Relaxed structures: Pnma PdSi(101) on P4/mbm Ta3B2(110)

1 cell of PdSi(101) on 1 of Ta3B2(110), with [010] along [001]; the film is strained by +4.9% and −3.8% in the plane and +0.3% along its normal. The learned potential PET-MAD placed the film on the substrate, for up to three pairs of terminations. DFT then relaxed up to 6 Å on each side of the interface, with the rest of the substrate held and the rest of the film rigid, and the same atoms of each slab alone.

The interface (12 B, 12 Pd, 12 Si and 18 Ta atoms), relaxed in r2SCAN+rVV10:
54
Lattice="3.2802 0 0 0 8.7244 0 0 0 38.4" pbc="T T F"
B 0.002 2.179 7.053
Ta 1.641 0.662 7.68
Ta 1.638 3.697 7.679
B 3.28 5.609 7.874
B 3.28 7.479 7.877
B 3.279 2.179 8.775
Ta 1.64 6.543 9.212
Ta 0.001 0.013 9.897
Ta 0 4.348 9.897
Ta 1.64 2.181 10.548
B 3.28 6.544 11.145
B 0 1.234 12.086
B 0 3.129 12.086
Ta 1.64 4.996 12.086
Ta 1.64 8.091 12.086
B 0 6.543 13.034
Ta 1.64 2.181 13.634
Ta 0 4.368 14.271
Ta 0 8.719 14.27
Ta 1.64 6.543 14.887
B 0 2.178 15.491
Ta 1.64 0.618 16.459
Ta 1.64 3.737 16.458
B 0 5.574 16.467
B 0 7.515 16.473
B 0 2.168 17.338
Ta 1.64 6.549 17.852
Ta 0 4.41 18.804
Ta 0 8.671 18.817
Ta 1.64 2.173 18.987
Pd 1.64 6.631 20.657
Si 1.64 4.169 20.973
Pd 0 2.244 21.113
Si 1.64 0.346 21.178
Si 0 7.186 22.392
Si 0 3.422 23.169
Pd 1.64 5.271 23.271
Pd 0 0.779 23.408
Pd 1.64 2.752 24.919
Pd 0 7.103 24.893
Si 1.64 0.249 25.148
Si 1.64 5.215 25.713
Si 0 3.286 26.646
Si 0.001 8.236 27.192
Pd 1.64 1.377 27.449
Pd 3.279 5.723 27.465
Pd 0.003 3.241 29
Pd 1.639 7.604 28.974
Si 1.643 5.045 29.324
Si 1.641 1.242 29.876
Si 0.001 8.041 30.933
Pd 0 1.791 31.438
Si 0.002 4.263 31.377
Pd 1.639 6.123 31.417

The slab of P4/mbm Ta3B2(110) alone (12 B and 18 Ta atoms), relaxed in r2SCAN+rVV10:
30
Lattice="3.2802 0 0 0 8.7244 0 0 0 25.6" pbc="T T F"
B 0.002 2.179 6.782
Ta 1.641 0.662 7.409
Ta 1.638 3.697 7.409
B 3.28 5.609 7.603
B 3.28 7.479 7.606
B 3.279 2.179 8.505
Ta 1.64 6.543 8.941
Ta 0.001 0.013 9.626
Ta 0 4.348 9.627
Ta 1.64 2.181 10.278
B 3.28 6.544 10.875
B 0 1.234 11.816
B 0 3.129 11.816
Ta 1.64 4.996 11.816
Ta 1.64 8.091 11.816
B 0 6.543 12.763
Ta 1.64 2.181 13.363
Ta 0 4.368 14
Ta 0 8.719 14
Ta 1.64 6.543 14.632
B 0 2.181 15.221
Ta 1.64 0.63 16.183
Ta 1.64 3.733 16.183
B 0 5.575 16.208
B 0 7.511 16.207
B 0 2.181 17.115
Ta 1.64 6.543 17.634
Ta 0 0.025 18.441
Ta 0 4.337 18.441
Ta 1.64 2.181 18.815

The strained slab of Pnma PdSi(101) alone (12 Pd and 12 Si atoms), relaxed in r2SCAN+rVV10:
24
Lattice="3.2802 0 0 0 8.7244 0 0 0 24" pbc="T T F"
Pd 0 2.33 6.706
Pd 1.64 6.657 6.739
Si 1.64 4.177 6.787
Si 1.64 0.408 7.181
Si 0 7.208 8.288
Si 0.001 3.386 8.83
Pd 0 0.868 9.17
Pd 1.641 5.186 9.176
Pd 1.64 2.722 10.731
Pd 0.001 7.085 10.729
Si 1.641 0.233 10.947
Si 1.64 5.17 11.534
Si 0 3.241 12.467
Si 0.002 8.19 13.014
Pd 1.641 1.331 13.27
Pd 3.279 5.678 13.287
Pd 0.003 3.196 14.821
Pd 1.64 7.559 14.796
Si 1.643 5 15.146
Si 1.641 1.196 15.697
Si 0.001 7.996 16.755
Si 0.003 4.217 17.198
Pd 1.64 6.078 17.238
Pd 0 1.746 17.26

The interface (12 B, 12 Pd, 12 Si and 18 Ta atoms), relaxed in r2SCAN+rVV10:
54
Lattice="3.2802 0 0 0 8.7244 0 0 0 38.4" pbc="T T F"
Ta 3.278 4.315 6.961
Ta 1.636 6.47 7.638
B 0.001 2.276 8.283
Ta 1.642 0.719 8.958
B 3.278 5.585 9.04
Ta 1.641 3.757 9.082
B 3.279 7.486 9.051
B 3.279 2.16 10.047
Ta 1.639 6.538 10.584
Ta 0.001 0.003 11.166
Ta 0 4.367 11.237
Ta 1.639 2.171 11.858
B 0 6.543 12.445
B 0 1.234 13.392
B 0 3.129 13.392
Ta 1.64 4.996 13.392
Ta 1.64 8.091 13.392
B 0 6.553 14.318
Ta 1.64 2.182 14.964
Ta 0 0.017 15.596
Ta 0 4.349 15.576
Ta 1.64 6.541 16.145
B 0 2.165 16.838
B 0 7.479 17.64
B 0 5.6 17.725
Ta 1.64 0.639 17.85
Ta 1.64 3.763 17.791
B 0 2.252 18.655
Ta 1.64 6.64 19.076
Ta 0 4.468 20.032
Pd 1.641 2.246 20.324
Si 1.64 8.717 20.67
Pd 0 7.086 21.265
Si 1.64 5.355 21.829
Si 0 3.056 22.268
Si 0 8.425 23.184
Pd 1.64 1.514 23.329
Pd 0 5.884 23.673
Pd 0 3.342 24.944
Pd 1.64 7.813 25.016
Si 1.64 5.198 25.305
Si 1.639 1.486 25.792
Si 3.28 8.281 26.725
Si 0.001 4.507 27.272
Pd 3.278 1.994 27.544
Pd 1.64 6.372 27.528
Pd 1.639 3.875 29.053
Pd 0.003 8.236 29.079
Si 1.642 1.316 29.403
Si 1.64 6.237 29.955
Si 0.001 4.312 31.012
Si 0.002 0.533 31.456
Pd 1.639 2.394 31.496
Pd 0 6.786 31.517

The slab of P4/mbm Ta3B2(110) alone (12 B and 18 Ta atoms), relaxed in r2SCAN+rVV10:
30
Lattice="3.2802 0 0 0 8.7244 0 0 0 25.92" pbc="T T F"
Ta 3.278 4.315 6.53
Ta 1.636 6.47 7.208
B 0.001 2.276 7.852
Ta 1.642 0.719 8.527
B 3.278 5.585 8.609
B 3.279 7.486 8.62
Ta 1.641 3.757 8.651
B 3.279 2.16 9.617
Ta 1.639 6.538 10.153
Ta 0.001 0.003 10.735
Ta 0 4.367 10.806
Ta 1.639 2.171 11.427
B 0 6.543 12.014
B 0 1.234 12.961
B 0 3.129 12.961
Ta 1.64 4.996 12.961
Ta 1.64 8.091 12.961
B 0 6.557 13.909
Ta 1.64 2.17 14.491
Ta 0 4.369 15.127
Ta 0 0 15.196
Ta 1.64 6.546 15.769
B 0 2.192 16.293
Ta 1.64 3.753 17.292
B 0 5.583 17.33
Ta 1.64 0.723 17.378
B 0 7.467 17.367
B 0 2.276 18.055
Ta 1.64 6.43 18.759
Ta 0 4.394 19.455

The interface (12 B, 12 Pd, 12 Si and 18 Ta atoms), relaxed in r2SCAN+rVV10:
54
Lattice="3.2802 0 0 0 8.7244 0 0 0 38.4" pbc="T T F"
Ta 1.639 2.186 7.235
Ta 3.279 0 7.602
Ta 3.279 4.37 7.603
Ta 1.639 6.544 8.431
B 3.279 2.182 8.935
Ta 1.64 0.629 9.871
Ta 1.64 3.734 9.874
B 3.279 5.582 9.859
B 3.279 7.502 9.86
B 3.279 2.181 10.824
Ta 1.639 6.543 11.443
Ta 0.001 8.723 12.05
Ta 0 4.364 12.051
Ta 1.64 2.181 12.687
B 0 6.543 13.287
B 0 1.228 14.237
B 0 3.117 14.228
Ta 1.64 5.003 14.23
Ta 1.64 8.083 14.243
B 0 6.548 15.181
Ta 1.64 2.17 15.802
Ta 0 0.009 16.444
Ta 0 4.354 16.386
Ta 1.64 6.522 17.043
B 0 2.149 17.655
B 0 7.449 18.419
Ta 1.64 3.771 18.484
B 0 5.648 18.61
Ta 1.64 0.592 18.747
B 0 2.236 19.407
Si 0 4.669 20.532
Pd 0 7.293 20.583
Pd 1.64 2.731 20.927
Si 0 0.887 21.172
Si 1.641 7.651 22.292
Si 1.641 3.901 22.976
Pd 0 5.725 23.047
Pd 1.641 1.298 23.235
Pd 0 3.248 24.741
Pd 1.641 7.581 24.72
Si 0.001 0.738 24.988
Si 0 5.703 25.532
Si 1.64 3.774 26.466
Si 1.642 8.723 27.012
Pd 0.001 1.864 27.268
Pd 1.639 6.211 27.285
Pd 1.643 3.729 28.819
Pd 0 8.092 28.794
Si 0.003 5.533 29.144
Si 0.001 1.729 29.696
Si 1.641 8.529 30.753
Si 1.643 4.75 31.196
Pd 0 6.611 31.237
Pd 1.641 2.278 31.258

The slab of P4/mbm Ta3B2(110) alone (12 B and 18 Ta atoms), relaxed in r2SCAN+rVV10:
30
Lattice="3.2802 0 0 0 8.7244 0 0 0 25.6" pbc="T T F"
Ta 1.639 2.186 6.784
Ta 3.279 0 7.151
Ta 3.279 4.37 7.152
Ta 1.639 6.544 7.979
B 3.279 2.182 8.484
Ta 1.64 0.629 9.42
Ta 1.64 3.734 9.422
B 3.279 5.582 9.408
B 3.279 7.502 9.408
B 3.279 2.181 10.372
Ta 1.639 6.543 10.992
Ta 0 4.364 11.6
Ta 0.001 8.723 11.598
Ta 1.64 2.181 12.235
B 0 6.543 12.836
B 0 1.224 13.781
B 0 3.138 13.781
Ta 1.64 5.004 13.792
Ta 1.64 8.082 13.791
B 0 6.543 14.726
Ta 1.64 2.181 15.32
Ta 0 0.013 15.978
Ta 0 4.35 15.979
Ta 1.64 6.543 16.674
B 0 2.181 17.09
B 0 5.632 18.008
B 0 7.455 18.008
Ta 1.64 0.672 18.171
Ta 1.64 3.69 18.171
B 0 2.181 18.852
